Relaxed structures: P4/mmm FePt(100) on Pnma GdGaO3(001)

4 cells of FePt(100) on 1 of GdGaO3(001), with [010] along [100]; the film is strained by +2.2% and +1.4% in the plane and −1.9% along its normal. The learned potential PET-MAD placed the film on the substrate, for up to three pairs of terminations. DFT then relaxed up to 6 Å on each side of the interface, with the rest of the substrate held and the rest of the film rigid, and the same atoms of each slab alone.

The interface (20 Fe, 14 Ga, 14 Gd, 42 O and 20 Pt atoms), relaxed in r2SCAN+rVV10:
110
Lattice="5.5285 0 0 0 7.5784 0 0 0 44.8" pbc="T T F"
O 1.831 0.176 6.869
O 1.833 3.613 6.865
O 0.12 5.685 7.284
Gd 2.924 1.897 7.639
Gd 2.43 5.685 7.673
Ga 0.165 3.82 7.769
Ga 0.165 7.55 7.772
O 5.217 1.896 7.953
O 3.902 4.176 8.719
O 3.904 7.19 8.72
O 1.075 4.144 9.429
O 1.078 7.218 9.428
O 2.538 1.894 9.782
Gd 5.154 5.683 10.207
Ga 2.778 3.797 10.328
Ga 2.779 7.571 10.328
Gd 0.343 1.895 10.438
O 2.974 5.684 10.889
O 4.409 0.439 11.384
O 4.408 3.35 11.384
O 1.659 0.392 11.919
O 1.659 3.397 11.919
O 0.166 5.684 12.439
Gd 3.112 1.895 12.879
Ga 0 0 12.967
Ga 0 3.789 12.967
Gd 2.416 5.684 13.055
O 5.362 1.895 13.494
O 3.869 4.181 14.014
O 3.869 7.186 14.014
O 1.105 4.181 14.562
O 1.105 7.186 14.562
O 2.598 1.895 15.082
Gd 5.181 5.684 15.521
Ga 2.764 0 15.609
Ga 2.764 3.789 15.609
Gd 0.348 1.895 15.698
O 2.93 5.684 16.137
O 4.423 0.392 16.657
O 4.423 3.397 16.657
O 1.659 0.392 17.205
O 1.659 3.397 17.205
O 0.166 5.684 17.725
Gd 3.112 1.895 18.164
Ga 0 0 18.252
Ga 0 3.789 18.252
Gd 2.416 5.684 18.34
O 5.362 1.895 18.779
O 3.87 4.17 19.294
O 3.87 7.197 19.294
O 1.094 4.182 19.832
O 1.094 7.186 19.832
O 2.588 1.895 20.391
Gd 5.177 5.684 20.818
Ga 2.746 0.008 20.858
Ga 2.746 3.781 20.858
Gd 0.285 1.894 21.037
O 2.894 5.683 21.338
O 4.373 0.293 21.974
O 4.372 3.495 21.974
O 1.605 0.379 22.431
O 1.605 3.41 22.431
O 0.176 5.683 23.086
Gd 3.077 1.894 23.439
Gd 2.511 5.682 23.502
Ga 0.08 0.029 23.588
Ga 0.079 3.759 23.587
O 5.3 1.894 23.846
O 3.205 3.887 24.626
O 3.206 7.477 24.626
Fe 4.594 3.805 26.034
Fe 4.594 7.557 26.034
Fe 1.759 0.002 26.053
Fe 1.759 3.783 26.053
Pt 0.401 1.892 27.201
Pt 3.163 1.891 27.211
Pt 0.41 5.681 27.175
Pt 3.163 5.683 27.26
Fe 1.773 0 28.559
Fe 1.778 3.784 28.56
Fe 4.553 3.787 28.563
Fe 4.558 7.575 28.562
Pt 0.396 1.892 29.922
Pt 3.162 1.891 29.926
Pt 0.397 5.681 29.912
Pt 3.161 5.682 29.942
Fe 1.775 3.786 31.27
Fe 4.539 3.786 31.27
Fe 1.775 7.576 31.27
Fe 4.539 7.576 31.27
Pt 0.393 1.892 32.607
Pt 3.157 1.892 32.607
Pt 0.393 5.681 32.607
Pt 3.157 5.681 32.607
Fe 1.775 3.786 33.944
Fe 4.539 3.786 33.944
Fe 1.775 7.576 33.944
Fe 4.539 7.576 33.944
Pt 0.393 1.892 35.281
Pt 3.157 1.892 35.281
Pt 0.393 5.681 35.281
Pt 3.157 5.681 35.281
Fe 1.775 3.786 36.618
Fe 4.539 3.786 36.618
Fe 1.775 7.576 36.618
Fe 4.539 7.576 36.618
Pt 0.393 1.892 37.956
Pt 3.157 1.892 37.956
Pt 0.393 5.681 37.956
Pt 3.157 5.681 37.956

The strained slab of P4/mmm FePt(100) alone (20 Fe and 20 Pt atoms), relaxed in r2SCAN+rVV10:
40
Lattice="5.5285 0 0 0 7.5784 0 0 0 25.6" pbc="T T F"
Fe 1.737 3.783 6.995
Fe 4.502 3.783 6.995
Fe 1.737 7.573 6.995
Fe 4.502 7.573 6.995
Pt 0.355 1.889 8.005
Pt 3.119 1.889 8.005
Pt 0.355 5.678 8.005
Pt 3.119 5.678 8.005
Fe 1.737 3.783 9.439
Fe 4.502 3.783 9.439
Fe 1.737 7.573 9.439
Fe 4.502 7.573 9.439
Pt 0.355 1.889 10.768
Pt 3.12 1.889 10.768
Pt 0.355 5.678 10.768
Pt 3.12 5.678 10.768
Fe 1.738 3.783 12.131
Fe 4.502 3.783 12.131
Fe 1.738 7.573 12.131
Fe 4.502 7.573 12.131
Pt 0.356 1.889 13.469
Pt 3.12 1.889 13.469
Pt 0.356 5.678 13.469
Pt 3.12 5.678 13.469
Fe 1.738 3.783 14.806
Fe 4.502 3.783 14.806
Fe 1.738 7.573 14.806
Fe 4.502 7.573 14.806
Pt 0.356 1.889 16.143
Pt 3.12 1.889 16.143
Pt 0.356 5.678 16.143
Pt 3.12 5.678 16.143
Fe 1.738 3.783 17.48
Fe 4.502 3.783 17.48
Fe 1.738 7.573 17.48
Fe 4.502 7.573 17.48
Pt 0.356 1.889 18.817
Pt 3.12 1.889 18.817
Pt 0.356 5.678 18.817
Pt 3.12 5.678 18.817

The interface (20 Fe, 14 Ga, 14 Gd, 42 O and 20 Pt atoms), relaxed in r2SCAN+rVV10:
110
Lattice="5.5285 0 0 0 7.5784 0 0 0 44.8" pbc="T T F"
O 1.833 3.613 6.748
O 1.831 0.176 6.751
O 0.12 5.685 7.166
Gd 2.924 1.897 7.521
Gd 2.43 5.685 7.556
Ga 0.165 3.82 7.652
Ga 0.165 7.55 7.655
O 5.217 1.896 7.836
O 3.902 4.176 8.602
O 3.904 7.19 8.602
O 1.075 4.144 9.312
O 1.078 7.218 9.311
O 2.538 1.894 9.665
Gd 5.154 5.683 10.089
Ga 2.778 3.797 10.211
Ga 2.779 7.571 10.21
Gd 0.343 1.895 10.321
O 2.974 5.684 10.772
O 4.409 0.439 11.266
O 4.408 3.35 11.267
O 1.659 0.392 11.802
O 1.659 3.397 11.802
O 0.166 5.684 12.322
Ga 0 0 12.85
Gd 3.112 1.895 12.761
Ga 0 3.789 12.85
Gd 2.416 5.684 12.938
O 5.362 1.895 13.377
O 3.869 4.181 13.897
O 3.869 7.186 13.897
O 1.105 4.181 14.445
O 1.105 7.186 14.445
O 2.598 1.895 14.965
Gd 5.181 5.684 15.404
Ga 2.764 0 15.492
Ga 2.764 3.789 15.492
Gd 0.348 1.895 15.58
O 2.93 5.684 16.02
O 4.423 0.392 16.54
O 4.423 3.397 16.54
O 1.659 0.392 17.087
O 1.659 3.397 17.087
O 0.166 5.684 17.607
Gd 3.112 1.895 18.046
Ga 0 0 18.135
Ga 0 3.789 18.135
Gd 2.416 5.684 18.223
O 5.362 1.895 18.662
O 3.873 4.186 19.173
O 3.874 7.181 19.173
O 1.117 4.186 19.721
O 1.117 7.182 19.721
O 2.602 1.895 20.282
Gd 5.189 5.684 20.7
Ga 2.77 3.798 20.764
Ga 2.77 7.57 20.765
Gd 0.355 1.894 20.882
O 2.94 5.683 21.311
O 4.439 0.365 21.756
O 4.439 3.423 21.755
O 1.644 0.354 22.378
O 1.644 3.434 22.378
O 0.199 5.683 22.972
Gd 3.131 1.894 23.292
Ga 5.51 0.013 23.429
Ga 5.508 3.775 23.427
Gd 2.425 5.683 23.493
O 5.397 1.895 23.828
O 3.726 3.994 24.182
O 3.726 7.373 24.181
Pt 0.835 3.799 26.025
Pt 0.836 7.553 26.025
Pt 3.596 3.793 26.185
Pt 3.597 7.56 26.185
Fe 2.156 1.886 27.422
Fe 4.998 1.887 27.411
Fe 2.075 5.675 27.383
Fe 5.061 5.676 27.406
Pt 0.793 0.013 28.803
Pt 0.793 3.761 28.803
Pt 3.56 3.791 28.806
Pt 3.56 7.559 28.806
Fe 2.191 1.886 30.16
Fe 4.934 1.886 30.166
Fe 2.168 5.676 30.166
Fe 4.955 5.675 30.175
Pt 0.802 3.781 31.489
Pt 3.567 3.781 31.489
Pt 0.802 7.57 31.489
Pt 3.567 7.57 31.489
Fe 2.185 1.886 32.826
Fe 4.949 1.886 32.826
Fe 2.185 5.676 32.826
Fe 4.949 5.676 32.826
Pt 0.802 3.781 34.163
Pt 3.567 3.781 34.163
Pt 0.802 7.57 34.163
Pt 3.567 7.57 34.163
Fe 2.185 1.886 35.5
Fe 4.949 1.886 35.5
Fe 2.185 5.676 35.5
Fe 4.949 5.676 35.5
Pt 0.802 3.781 36.838
Pt 3.567 3.781 36.838
Pt 0.802 7.57 36.838
Pt 3.567 7.57 36.838
Fe 2.185 1.886 38.175
Fe 4.949 1.886 38.175
Fe 2.185 5.676 38.175
Fe 4.949 5.676 38.175

The strained slab of P4/mmm FePt(100) alone (20 Fe and 20 Pt atoms), relaxed in r2SCAN+rVV10:
40
Lattice="5.5285 0 0 0 7.5784 0 0 0 25.6" pbc="T T F"
Pt 0.843 3.779 6.822
Pt 3.607 3.779 6.822
Pt 0.843 7.568 6.822
Pt 3.607 7.568 6.822
Fe 2.225 1.884 8.061
Fe 4.989 1.884 8.061
Fe 2.225 5.673 8.061
Fe 4.989 5.673 8.061
Pt 0.842 3.779 9.464
Pt 3.607 3.779 9.464
Pt 0.842 7.568 9.464
Pt 3.607 7.568 9.464
Fe 2.224 1.884 10.834
Fe 4.988 1.884 10.834
Fe 2.224 5.673 10.834
Fe 4.988 5.673 10.834
Pt 0.841 3.779 12.131
Pt 3.606 3.779 12.131
Pt 0.841 7.568 12.131
Pt 3.606 7.568 12.131
Fe 2.223 1.884 13.469
Fe 4.988 1.884 13.469
Fe 2.223 5.673 13.469
Fe 4.988 5.673 13.469
Pt 0.841 3.779 14.806
Pt 3.606 3.779 14.806
Pt 0.841 7.568 14.806
Pt 3.606 7.568 14.806
Fe 2.223 1.884 16.143
Fe 4.988 1.884 16.143
Fe 2.223 5.673 16.143
Fe 4.988 5.673 16.143
Pt 0.841 3.779 17.48
Pt 3.606 3.779 17.48
Pt 0.841 7.568 17.48
Pt 3.606 7.568 17.48
Fe 2.223 1.884 18.817
Fe 4.988 1.884 18.817
Fe 2.223 5.673 18.817
Fe 4.988 5.673 18.817
